Relaxed structures from a DFT study of a Si vacancy near the interface of SiO2 on the polar faces of 4H-SiC

They can include metastable forms and reference structures, such as a clean host or a free molecule. Learned potentials proposed many of the starting structures, and made any amorphous part.

A periodic cell (C91H8O63Si119, charge +4), relaxed in r2SCAN:
281
Lattice="11.0972 0 0 -0.4268 11.089 0 -0.8096 0.6209 25.9901" pbc="T T T"
C 4.043 4.608 0.493
C 4.918 1.608 0.636
C 3.167 7.601 0.609
C 10.846 0.083 0.74
C 7.96 1.016 0.699
C 1.876 2.357 0.742
C 0.943 5.253 0.675
C 6.161 6.831 0.684
C 8.277 9.002 0.68
C 2.312 10.538 0.739
C 10 3.014 0.758
C 7.013 3.855 0.757
C 9.199 6.015 0.754
C 0.186 8.265 0.782
C 5.296 9.789 0.762
Si 3.612 2.879 1.224
Si 2.751 5.849 1.163
Si 6.567 2.147 1.335
Si 5.718 5.108 1.283
Si 7.833 7.326 1.345
Si 4.867 8.066 1.319
Si 1.898 8.807 1.331
Si 7.015 10.3 1.25
Si 4.018 11.022 1.348
Si 1.448 0.635 1.364
Si 0.578 3.539 1.374
Si 8.718 4.274 1.369
Si -0.232 6.598 1.439
Si 9.971 9.486 1.363
Si 9.625 1.334 1.481
C 2.734 5.814 3.114
C 1.461 0.639 3.248
C 6.588 2.115 3.221
C 3.61 2.867 3.155
C 0.608 3.58 3.249
C 8.725 4.327 3.242
C 5.717 5.08 3.185
C 7.875 7.284 3.219
C 4.87 8.04 3.205
C 1.898 8.777 3.222
C 9.996 9.492 3.246
C 7.03 10.28 3.175
C 4.028 11.002 3.231
C 9.595 1.358 3.318
C -0.232 6.541 3.273
Si 5.296 3.357 3.835
Si 2.33 4.096 3.815
Si 7.423 5.562 3.844
Si 4.436 6.312 3.819
Si 1.491 7.05 3.844
Si 6.578 8.544 3.825
Si 6.158 0.396 3.855
Si 3.175 1.149 3.851
Si 0.203 1.865 3.914
Si 8.288 2.603 3.874
Si 10.432 4.811 3.879
Si 9.57 7.787 3.884
Si 3.597 9.28 3.864
Si 0.612 10.002 3.877
Si 8.717 10.723 3.89
C 6.163 0.378 5.748
C 5.305 3.348 5.736
C 2.332 4.094 5.729
C 7.43 5.562 5.74
C 4.44 6.31 5.725
C 1.482 7.043 5.744
C 6.579 8.531 5.726
C 3.178 1.139 5.755
C 0.195 1.868 5.79
C 8.287 2.593 5.762
C 10.433 4.816 5.761
C 9.576 7.778 5.764
C 3.597 9.268 5.76
C 0.613 9.999 5.773
C 8.718 10.72 5.772
Si 1.477 0.636 6.405
Si 9.577 1.36 6.379
Si 6.574 2.1 6.371
Si 3.604 2.858 6.385
Si 0.635 3.596 6.382
Si 8.723 4.346 6.358
Si 5.715 5.077 6.36
Si 2.747 5.81 6.386
Si -0.248 6.541 6.362
Si 7.872 7.28 6.356
Si 4.876 8.03 6.376
Si 1.895 8.766 6.397
Si 10.006 9.502 6.403
Si 7.011 10.24 6.396
Si 4.029 10.99 6.393
C 9.57 1.346 8.25
C 8.674 4.119 8.201
C 5.702 5.081 8.247
C -0.053 6.598 8.201
C 7.736 7.417 8.192
C 1.475 0.641 8.294
C 6.563 2.076 8.251
C 3.607 2.855 8.284
C 0.645 3.594 8.266
C 2.742 5.817 8.285
C 4.877 8.035 8.271
C 1.899 8.765 8.287
C 10.007 9.512 8.288
C 7.004 10.243 8.287
C 4.024 10.985 8.289
Si 6.933 3.816 8.845
Si 7.869 0.882 8.921
Si 4.861 1.613 8.95
Si 1.913 2.365 8.937
Si 10.072 3.049 8.865
Si 4.011 4.572 8.936
Si 6.157 6.781 8.932
Si 3.174 7.535 8.945
Si 0.173 8.289 8.948
Si 8.318 9.014 8.944
Si 5.301 9.751 8.941
Si 2.324 10.497 8.935
Si -0.655 11.234 8.924
Si 1.032 5.294 8.963
C 10.06 3.03 10.722
C 6.94 3.796 10.689
C 7.872 0.893 10.825
C 1.906 2.392 10.835
C 4.027 4.593 10.832
C 6.161 6.813 10.812
C 3.186 7.554 10.842
C 0.183 8.276 10.821
C 8.299 9.021 10.823
C 5.303 9.766 10.839
C 2.32 10.507 10.815
C -0.665 11.243 10.81
C 4.862 1.625 10.874
C 1.046 5.325 10.855
Si 8.694 4.217 10.95
C 9.131 5.969 11.216
Si 1.473 0.663 11.434
Si 9.584 1.373 11.447
Si 6.581 2.115 11.44
Si 5.75 5.081 11.402
Si 10.013 9.524 11.439
Si 3.594 2.89 11.527
Si 0.613 3.601 11.477
Si 2.765 5.836 11.493
Si -0.218 6.563 11.496
Si 7.85 7.312 11.479
Si 4.892 8.053 11.503
Si 1.896 8.791 11.457
Si 7.008 10.256 11.467
Si 4.01 10.979 11.504
C 8.914 5.045 12.504
C 1.476 0.697 13.282
C 5.821 5.092 13.258
C 1.892 8.83 13.32
C 10.02 9.582 13.297
C 7.012 10.308 13.349
C 9.585 1.47 13.424
C 6.62 2.194 13.368
C 0.565 3.64 13.399
C 2.798 5.878 13.388
C -0.205 6.616 13.407
C 7.863 7.372 13.378
C 4.917 8.077 13.437
C 4.018 10.997 13.415
C 3.589 2.936 13.483
Si 7.615 5.534 13.713
Si 10.252 4.875 13.765
Si 8.305 2.712 13.931
Si 9.599 7.859 13.93
Si 0.624 10.069 13.925
Si 6.154 0.427 13.99
Si 3.164 1.164 13.997
Si 0.241 1.899 14.022
Si 5.35 3.444 13.986
Si 4.566 6.318 13.954
Si 1.479 7.128 13.987
Si 8.721 10.775 13.958
Si 2.246 4.223 14.078
Si 6.636 8.585 14.053
Si 3.558 9.239 14.078
C 8.698 4.33 14.836
H 1.363 7.217 15.43
O 9.515 8.001 15.549
O 6.052 0.487 15.59
O 2.956 1.044 15.617
O 5.584 3.647 15.597
O 4.825 6.163 15.565
O 0.665 10.24 15.56
O 8.735 10.575 15.584
O 0.436 1.69 15.666
O 1.953 4.512 15.674
O 6.963 8.658 15.674
O 3.331 8.959 15.679
H 8.646 4.266 15.926
Si 8.474 9.078 16.207
Si 1.532 0.567 16.264
Si 5.201 4.915 16.552
Si 2.4 5.134 17.13
O 2.48 6.748 17.134
Si 6.24 0.781 17.169
H 10.481 1.853 17.217
Si 3.088 8.259 17.156
O 7.492 1.803 17.273
O 3.876 4.527 17.378
O 6.278 5.296 17.675
O 4.916 1.504 17.763
O 4.559 8.206 17.796
O 8.766 9.043 17.763
O 1.648 0.442 17.854
O 6.094 10.434 17.87
O 10.03 1.548 18.012
O 2.083 9.125 18.077
O 1.503 4.574 18.347
Si 8.611 2.194 18.386
O 8.732 3.821 18.45
Si 5.594 9.093 18.65
O 8.968 6.526 18.675
Si 8.401 8.02 18.968
Si 1.472 10.34 18.964
O 6.79 8.087 19.052
Si 4.574 2.241 19.175
O 3.007 2.609 19.298
Si 5.903 5.067 19.285
O 5.497 3.515 19.447
Si 8.726 5.111 19.444
Si 1.889 3.696 19.674
H 4.851 5.968 19.746
O 0.055 10.033 19.659
O 8.12 1.516 19.774
O 4.863 9.577 19.99
O 7.267 5.256 20.133
O 0.542 2.983 20.225
O 2.501 10.683 20.184
O 4.98 1.176 20.312
O 9.048 8.594 20.319
O 9.832 4.883 20.595
Si 4.054 10.779 20.673
Si 10.078 9.728 20.823
O 2.43 4.661 20.895
Si 8.649 1.204 21.265
Si -0.522 3.617 21.28
O 9.234 11.025 21.301
O 9.498 2.513 21.736
O 1.054 6.733 21.747
O -0.241 9.076 22.099
O 7.347 0.948 22.225
Si 1.63 5.271 22.163
O 4.499 10.671 22.235
O 0.375 4.262 22.504
Si 0.185 7.672 22.729
Si 5.618 11.515 23.05
O 9.951 6.811 23.174
O 2.498 5.527 23.522
O 5.234 1.546 23.869
O 8.809 4.444 24.09
O 1.112 7.921 24.054
O 4.086 3.683 24.214
O 9.754 2 24.302
O 5.081 5.955 24.313
O 3.937 8.156 24.26
O 6.701 8.194 24.285
O 2.411 10.103 24.333
O 8.715 10.332 24.322
O 6.154 10.616 24.287
O -0.001 11.202 24.319
O 2.602 1.574 24.36
Si 9.577 5.857 24.393
Si 3.662 5.162 24.573
Si 4.06 2.185 24.724
Si 2.437 8.541 24.729
Si 5.32 7.483 24.788
Si 7.312 9.644 24.797
Si 9.631 11.59 24.849
Si 1.499 11.297 24.871
Si 8.788 3.09 25.01
O 7.434 2.104 25.319
O -0.129 5.71 25.285
O 8.574 6.747 25.355
H 0.983 2.993 25.636
H 6.231 4.458 25.652
H -0.641 8.833 25.676
H 4.455 10.42 25.658

A periodic cell (C91H8O63Si119, net moment 2 μB), relaxed in r2SCAN:
281
Lattice="11.0972 0 0 -0.4268 11.089 0 -0.8096 0.6209 25.9901" pbc="T T T"
C 4.054 4.625 0.501
C 4.927 1.623 0.645
C 3.167 7.615 0.625
C 7.957 1.031 0.731
C 0.967 5.291 0.718
C 6.152 6.853 0.694
C 8.271 9.019 0.693
C 10.847 0.104 0.754
C 1.882 2.371 0.751
C 10.009 3.042 0.775
C 7.026 3.879 0.77
C 9.178 6.058 0.802
C 0.18 8.281 0.795
C 5.3 9.805 0.78
C 2.314 10.549 0.755
Si 3.621 2.888 1.229
Si 2.748 5.843 1.166
Si 6.591 2.164 1.344
Si 5.731 5.119 1.287
Si 7.849 7.312 1.34
Si 4.873 8.074 1.331
Si 1.892 8.807 1.34
Si 7.029 10.31 1.267
Si 1.455 0.651 1.373
Si 0.602 3.568 1.372
Si 8.732 4.308 1.377
Si -0.23 6.576 1.422
Si 9.979 9.492 1.367
Si 4.03 11.031 1.36
Si 9.629 1.356 1.487
C 2.742 5.832 3.123
C 6.591 2.139 3.233
C 3.615 2.886 3.158
C 8.73 4.347 3.249
C 5.72 5.1 3.188
C 7.871 7.308 3.222
C 4.875 8.059 3.218
C 1.901 8.792 3.231
C 9.997 9.514 3.248
C 7.031 10.298 3.19
C 4.032 11.022 3.241
C 1.465 0.658 3.254
C 9.597 1.38 3.324
C 0.615 3.598 3.251
C -0.228 6.562 3.275
Si 5.304 3.375 3.838
Si 2.335 4.114 3.816
Si 7.43 5.583 3.84
Si 4.44 6.328 3.823
Si 6.591 8.555 3.837
Si 6.169 0.415 3.861
Si 3.181 1.166 3.854
Si 0.207 1.886 3.913
Si 8.295 2.626 3.885
Si 10.44 4.833 3.875
Si 1.486 7.059 3.85
Si 9.577 7.796 3.872
Si 3.604 9.291 3.869
Si 0.616 10.016 3.875
Si 8.723 10.742 3.893
C 5.308 3.367 5.74
C 2.336 4.113 5.73
C 7.429 5.585 5.727
C 4.438 6.328 5.731
C 9.58 7.805 5.749
C 6.595 8.543 5.744
C 6.172 0.401 5.757
C 3.183 1.159 5.758
C 0.198 1.888 5.789
C 8.295 2.632 5.771
C 10.437 4.838 5.75
C 1.472 7.058 5.754
C 3.606 9.283 5.768
C 0.621 10.019 5.771
C 8.723 10.75 5.775
Si 1.479 0.659 6.401
Si 9.574 1.395 6.383
Si 6.586 2.128 6.375
Si 3.608 2.881 6.384
Si 0.632 3.621 6.375
Si 8.724 4.375 6.359
Si 5.719 5.099 6.356
Si 2.74 5.832 6.387
Si -0.254 6.564 6.365
Si 7.882 7.298 6.356
Si 4.891 8.045 6.38
Si 1.898 8.779 6.393
Si 10.009 9.526 6.39
Si 7.02 10.257 6.396
Si 4.037 11.009 6.392
C 5.704 5.102 8.242
C 1.477 0.665 8.291
C 9.566 1.421 8.254
C 6.602 2.13 8.256
C 3.607 2.878 8.284
C 0.635 3.625 8.255
C 8.766 4.547 8.261
C 2.696 5.838 8.29
C -0.438 6.521 8.265
C 8.021 7.172 8.256
C 4.929 8.027 8.279
C 1.884 8.755 8.284
C 10.012 9.543 8.275
C 7.034 10.228 8.288
C 4.038 11 8.289
C 9.149 6.083 8.406
Si 6.999 3.891 8.838
Si 7.881 0.898 8.914
Si 4.885 1.648 8.939
Si 1.902 2.401 8.926
Si 10.028 3.158 8.851
Si 4 4.607 8.921
Si 0.95 5.351 8.925
Si 6.244 6.781 8.903
Si 3.196 7.544 8.922
Si 0.139 8.265 8.909
Si 8.338 8.979 8.909
Si 5.322 9.758 8.925
Si 2.32 10.504 8.918
Si -0.669 11.279 8.908
C 10.038 3.077 10.708
C 6.94 3.812 10.685
C 7.873 0.905 10.823
C 1.893 2.427 10.833
C 4.007 4.623 10.829
C 0.931 5.379 10.838
C 6.279 6.798 10.802
C 3.214 7.559 10.828
C 0.191 8.313 10.798
C 8.324 9.04 10.802
C 5.318 9.768 10.829
C 2.323 10.522 10.805
C -0.666 11.284 10.8
C 4.864 1.638 10.867
Si 8.698 4.343 11.037
Si 1.471 0.685 11.413
Si 9.579 1.42 11.448
Si 6.589 2.141 11.444
Si 5.77 5.085 11.396
Si 1.905 8.796 11.422
Si 10.024 9.564 11.411
Si 7.027 10.262 11.444
Si 3.591 2.905 11.502
Si 0.569 3.633 11.464
Si 2.713 5.856 11.463
Si -0.398 6.65 11.474
Si 8.054 7.284 11.453
Si 4.951 8.039 11.472
Si 4.019 10.986 11.48
C 8.746 4.405 12.78
C 1.476 0.686 13.271
C 5.812 5.082 13.275
C 7.914 7.282 13.347
C 1.88 8.802 13.298
C 10.017 9.571 13.287
C 7.024 10.281 13.335
C 9.579 1.467 13.421
C 6.619 2.182 13.374
C 0.553 3.635 13.416
C 2.771 5.864 13.367
C -0.287 6.555 13.372
C 4.928 8.052 13.415
C 4.021 10.983 13.405
C 3.578 2.926 13.467
Si 8.354 2.901 13.84
Si 7.632 5.45 13.803
Si 10.189 4.807 13.855
Si 4.55 6.298 13.928
Si 1.427 7.086 13.922
Si 9.6 7.837 13.918
Si 0.622 10.055 13.896
Si 8.726 10.795 13.942
Si 6.172 0.433 13.967
Si 3.163 1.152 13.968
Si 0.22 1.882 13.996
Si 5.346 3.414 13.965
Si 2.237 4.201 14.05
Si 6.664 8.536 13.989
Si 3.561 9.218 14.036
C 8.706 4.389 15.119
H 1.291 7.178 15.37
O 9.544 7.998 15.544
O 0.679 10.22 15.543
O 6.055 0.445 15.584
O 2.957 1.038 15.602
O 5.513 3.62 15.599
O 4.779 6.157 15.559
O 6.983 8.598 15.626
O 8.724 10.561 15.58
O 0.424 1.665 15.659
O 1.982 4.488 15.668
O 3.332 8.942 15.655
Si 1.531 0.556 16.23
H 8.678 4.399 16.205
Si 8.475 9.057 16.169
Si 5.179 4.907 16.526
Si 6.213 0.759 17.148
H 10.389 1.756 17.093
Si 2.394 5.133 17.107
O 2.446 6.749 17.115
Si 3.079 8.248 17.118
O 7.439 1.797 17.317
O 3.873 4.557 17.413
O 4.875 1.467 17.747
O 6.268 5.283 17.654
O 8.734 9.013 17.74
O 4.542 8.183 17.789
O 1.219 11.514 17.832
O 6.069 10.418 17.872
O 10.006 1.54 17.956
O 2.09 9.114 18.067
O 1.493 4.582 18.334
Si 8.597 2.168 18.383
O 8.718 3.792 18.506
Si 5.571 9.076 18.641
O 8.945 6.506 18.695
Si 1.473 10.332 18.942
Si 8.382 8.009 18.954
Si 4.551 2.223 19.149
O 6.77 8.076 19.059
O 2.987 2.604 19.288
Si 5.879 5.047 19.252
O 5.484 3.491 19.419
Si 8.7 5.095 19.474
O 0.057 10.018 19.648
Si 1.875 3.706 19.659
H 4.827 5.942 19.723
O 8.149 1.47 19.776
O 4.838 9.558 19.983
O 7.226 5.245 20.13
O 0.519 3.001 20.2
O 2.495 10.678 20.173
O 4.965 1.167 20.293
O 9.04 8.595 20.296
O 9.8 4.883 20.632
Si 4.049 10.772 20.674
Si 10.087 9.704 20.822
O 2.427 4.658 20.88
Si 8.661 1.18 21.276
Si -0.526 3.616 21.291
O 9.252 11.004 21.307
O 9.508 2.493 21.727
O 1.051 6.713 21.751
O -0.232 9.04 22.081
O 7.344 0.936 22.209
Si 1.645 5.259 22.174
O 4.511 10.673 22.225
O 0.398 4.234 22.494
Si 0.189 7.646 22.756
Si 5.618 11.524 23.067
O 9.962 6.798 23.196
O 2.526 5.518 23.508
O 5.219 1.571 23.835
O 8.831 4.455 24.093
O 1.133 7.916 24.051
O 4.092 3.694 24.221
O 9.763 2.025 24.309
O 5.076 5.98 24.309
O 3.93 8.171 24.265
O 6.671 8.239 24.274
O 2.388 10.109 24.333
O 8.704 10.369 24.326
O 6.156 10.647 24.3
O -0.003 11.228 24.33
O 2.617 1.574 24.364
Si 9.589 5.873 24.462
Si 3.671 5.172 24.605
Si 4.068 2.199 24.75
Si 5.316 7.504 24.816
Si 2.437 8.553 24.766
Si 7.311 9.665 24.83
Si 1.496 11.31 24.902
Si 9.629 11.619 24.88
Si 8.796 3.115 25.038
O 7.444 2.131 25.321
O -0.095 5.657 25.276
O 8.547 6.76 25.343
H 0.993 3.001 25.646
H 6.244 4.484 25.665
H -0.645 8.858 25.689
H 4.457 10.436 25.678

A periodic cell (C91H8O63Si119, net moment 2 μB), relaxed in r2SCAN:
281
Lattice="11.0972 0 0 -0.4268 11.089 0 -0.8096 0.6209 25.9901" pbc="T T T"
C 4.036 4.633 0.512
C 3.145 7.622 0.635
C 7.938 1.038 0.744
C 4.913 1.63 0.65
C 0.945 5.301 0.746
C 6.134 6.861 0.71
C 8.251 9.023 0.714
C 10.824 0.102 0.781
C 1.86 2.376 0.762
C 9.989 3.048 0.794
C 7.01 3.888 0.785
C 9.158 6.065 0.825
C 0.155 8.284 0.819
C 5.281 9.812 0.787
C 2.294 10.554 0.765
Si 3.602 2.893 1.233
Si 2.727 5.852 1.181
Si 5.714 5.128 1.302
Si 4.853 8.084 1.34
Si 7.009 10.318 1.28
Si 1.435 0.655 1.386
Si 6.576 2.173 1.356
Si 0.582 3.574 1.389
Si 8.714 4.315 1.398
Si 7.828 7.318 1.366
Si 1.869 8.812 1.353
Si 9.954 9.489 1.401
Si 4.011 11.04 1.365
Si 9.608 1.362 1.506
Si -0.257 6.585 1.459
C 2.718 5.844 3.138
C 6.577 2.152 3.244
C 3.596 2.894 3.16
C 5.703 5.11 3.202
C 4.851 8.073 3.225
C 1.873 8.797 3.243
C 7.009 10.309 3.202
C 4.012 11.035 3.243
C 1.442 0.66 3.265
C 9.576 1.388 3.343
C 0.596 3.605 3.267
C 8.713 4.357 3.27
C -0.263 6.575 3.319
C 7.841 7.315 3.25
C 9.965 9.505 3.291
Si 5.285 3.382 3.841
Si 2.319 4.122 3.822
Si 4.42 6.341 3.827
Si 6.148 0.43 3.866
Si 3.16 1.175 3.856
Si 0.189 1.891 3.925
Si 8.28 2.642 3.91
Si 10.422 4.839 3.902
Si 7.414 5.591 3.868
Si 1.456 7.067 3.877
Si 9.523 7.79 3.947
Si 6.565 8.569 3.852
Si 3.574 9.307 3.867
Si 0.588 10.018 3.893
Si 8.7 10.75 3.913
C 5.29 3.372 5.735
C 2.329 4.122 5.732
C 4.429 6.346 5.728
C 6.15 0.428 5.757
C 3.16 1.171 5.757
C 0.187 1.892 5.797
C 8.292 2.653 5.803
C 10.432 4.84 5.774
C 7.417 5.578 5.758
C 1.438 7.064 5.786
C 6.548 8.578 5.755
C 3.564 9.311 5.756
C 0.585 10.018 5.784
C 8.701 10.758 5.791
C 9.492 7.78 5.875
Si 5.705 5.095 6.349
Si 1.463 0.66 6.406
Si 9.569 1.399 6.395
Si 6.577 2.151 6.382
Si 3.598 2.889 6.384
Si 0.634 3.62 6.383
Si 8.736 4.394 6.414
Si 2.739 5.841 6.384
Si -0.283 6.55 6.433
Si 4.842 8.083 6.358
Si 1.87 8.791 6.4
Si 9.973 9.523 6.422
Si 6.991 10.291 6.399
Si 4.016 11.031 6.387
Si 7.719 7.291 6.495
C 5.737 5.117 8.221
C 4.872 8.096 8.239
C 1.483 0.667 8.293
C 9.587 1.402 8.263
C 6.612 2.177 8.26
C 3.626 2.892 8.281
C 0.672 3.613 8.258
C 8.848 4.504 8.319
C 2.764 5.841 8.275
C -0.339 6.473 8.333
C 1.873 8.769 8.286
C 10.008 9.539 8.293
C 6.996 10.329 8.282
C 4.027 11.035 8.282
Si 6.222 6.877 8.712
Si 7.043 3.922 8.841
Si 7.884 0.95 8.917
Si 4.901 1.673 8.935
Si 1.932 2.393 8.925
Si 10.078 3.11 8.861
Si 4.051 4.616 8.911
Si 1.07 5.32 8.922
C 9.477 5.829 8.942
Si 3.189 7.562 8.91
Si 0.147 8.256 8.919
Si 8.285 9.118 8.918
Si 5.305 9.806 8.909
Si 2.323 10.513 8.915
Si -0.655 11.27 8.918
C 9.239 6.053 10.454
C 10.087 3.08 10.715
C 7.01 3.85 10.681
C 6.229 6.845 10.666
C 7.899 0.932 10.822
C 1.936 2.407 10.831
C 4.07 4.615 10.813
C 1.093 5.327 10.819
C 3.218 7.565 10.809
C 0.207 8.289 10.796
C 8.326 9.071 10.796
C 5.329 9.795 10.808
C 2.344 10.521 10.802
C -0.642 11.276 10.803
C 4.901 1.654 10.861
Si 8.765 4.343 11.065
Si 5.811 5.112 11.343
Si 7.941 7.288 11.262
Si 1.497 0.676 11.415
Si 6.625 2.17 11.443
Si -0.227 6.541 11.358
Si 4.944 8.06 11.409
Si 1.919 8.795 11.413
Si 10.042 9.551 11.4
Si 7.039 10.291 11.434
Si 9.611 1.422 11.456
Si 3.629 2.907 11.496
Si 0.633 3.614 11.463
Si 2.797 5.842 11.45
Si 4.04 11.001 11.471
C 8.775 4.361 12.791
C 5.846 5.098 13.233
C 7.948 7.265 13.191
C 1.502 0.679 13.271
C -0.264 6.528 13.261
C 1.904 8.795 13.288
C 10.045 9.564 13.265
C 7.044 10.286 13.317
C 9.606 1.457 13.433
C 6.645 2.185 13.373
C 0.591 3.625 13.414
C 2.81 5.859 13.355
C 4.954 8.05 13.361
C 4.044 10.983 13.393
C 3.611 2.926 13.459
Si 10.222 4.799 13.837
Si 7.666 5.453 13.757
Si 9.623 7.811 13.81
Si 8.38 2.896 13.858
Si 5.378 3.428 13.943
Si 4.584 6.305 13.903
Si 1.44 7.069 13.878
Si 6.699 8.516 13.905
Si 0.647 10.045 13.889
Si 8.751 10.778 13.928
Si 6.193 0.433 13.957
Si 3.19 1.15 13.964
Si 0.249 1.875 14
Si 2.274 4.197 14.043
Si 3.59 9.212 14.012
C 8.737 4.423 15.12
H 1.252 7.131 15.324
O 9.556 7.921 15.444
O 4.821 6.177 15.535
O 7.019 8.523 15.541
O 0.702 10.21 15.537
O 6.075 0.438 15.573
O 2.983 1.032 15.597
O 5.546 3.645 15.575
O 3.368 8.93 15.632
O 8.748 10.501 15.558
O 0.448 1.656 15.662
O 2.017 4.476 15.66
Si 8.505 8.979 16.102
Si 1.557 0.546 16.225
H 8.71 4.461 16.206
Si 5.214 4.929 16.506
Si 6.236 0.738 17.138
H 10.411 1.723 17.114
Si 2.423 5.133 17.094
O 2.459 6.75 17.078
Si 3.102 8.244 17.096
O 7.458 1.778 17.312
O 3.91 4.577 17.396
O 6.302 5.292 17.641
O 4.895 1.434 17.745
O 8.767 8.925 17.67
O 4.558 8.171 17.783
O 6.103 10.39 17.845
O 1.244 11.507 17.827
O 10.017 1.499 17.97
O 2.112 9.109 18.045
O 1.53 4.586 18.328
Si 8.611 2.141 18.387
O 8.742 3.762 18.506
Si 5.6 9.059 18.628
O 8.972 6.465 18.686
Si 8.409 7.97 18.919
Si 1.499 10.321 18.933
O 6.797 8.053 19.035
Si 4.576 2.21 19.139
Si 5.903 5.035 19.234
O 3.017 2.609 19.28
O 5.519 3.475 19.383
Si 8.719 5.064 19.475
O 0.086 10.012 19.647
Si 1.901 3.707 19.654
H 4.847 5.921 19.712
O 8.149 1.454 19.781
O 4.883 9.558 19.973
O 7.244 5.224 20.124
O 0.545 2.994 20.189
O 9.069 8.579 20.247
O 2.529 10.66 20.159
O 4.986 1.164 20.294
O 9.811 4.853 20.64
Si 4.079 10.762 20.666
Si -0.997 9.687 20.803
O 2.439 4.658 20.884
Si 8.668 1.158 21.278
Si -0.504 3.588 21.289
O 9.248 10.973 21.293
O 9.54 2.457 21.726
O 1.035 6.694 21.759
O -0.238 9.022 22.073
O 7.355 0.93 22.221
Si 1.647 5.247 22.179
O 4.53 10.66 22.22
O 0.415 4.206 22.496
Si 0.178 7.633 22.762
Si 5.62 11.525 23.072
O 9.947 6.795 23.211
O 2.52 5.516 23.515
O 5.202 1.57 23.825
O 8.815 4.462 24.112
O 1.122 7.912 24.054
O 4.09 3.699 24.233
O 9.742 2.028 24.333
O 5.064 5.988 24.324
O 3.914 8.178 24.28
O 6.654 8.249 24.29
O 2.365 10.113 24.341
O 8.692 10.368 24.346
O 6.148 10.66 24.319
O -0.023 11.239 24.346
O 2.605 1.578 24.375
Si 9.567 5.883 24.485
Si 3.661 5.176 24.618
Si 4.06 2.2 24.754
Si 5.3 7.512 24.833
Si 2.419 8.558 24.776
Si 7.296 9.669 24.85
Si 1.479 11.316 24.913
Si 9.61 11.621 24.904
Si 8.775 3.122 25.057
O 7.42 2.142 25.335
O -0.12 5.676 25.304
O 8.523 6.769 25.366
H 0.965 3.006 25.657
H 6.233 4.497 25.68
H -0.683 8.855 25.714
H 4.442 10.444 25.684
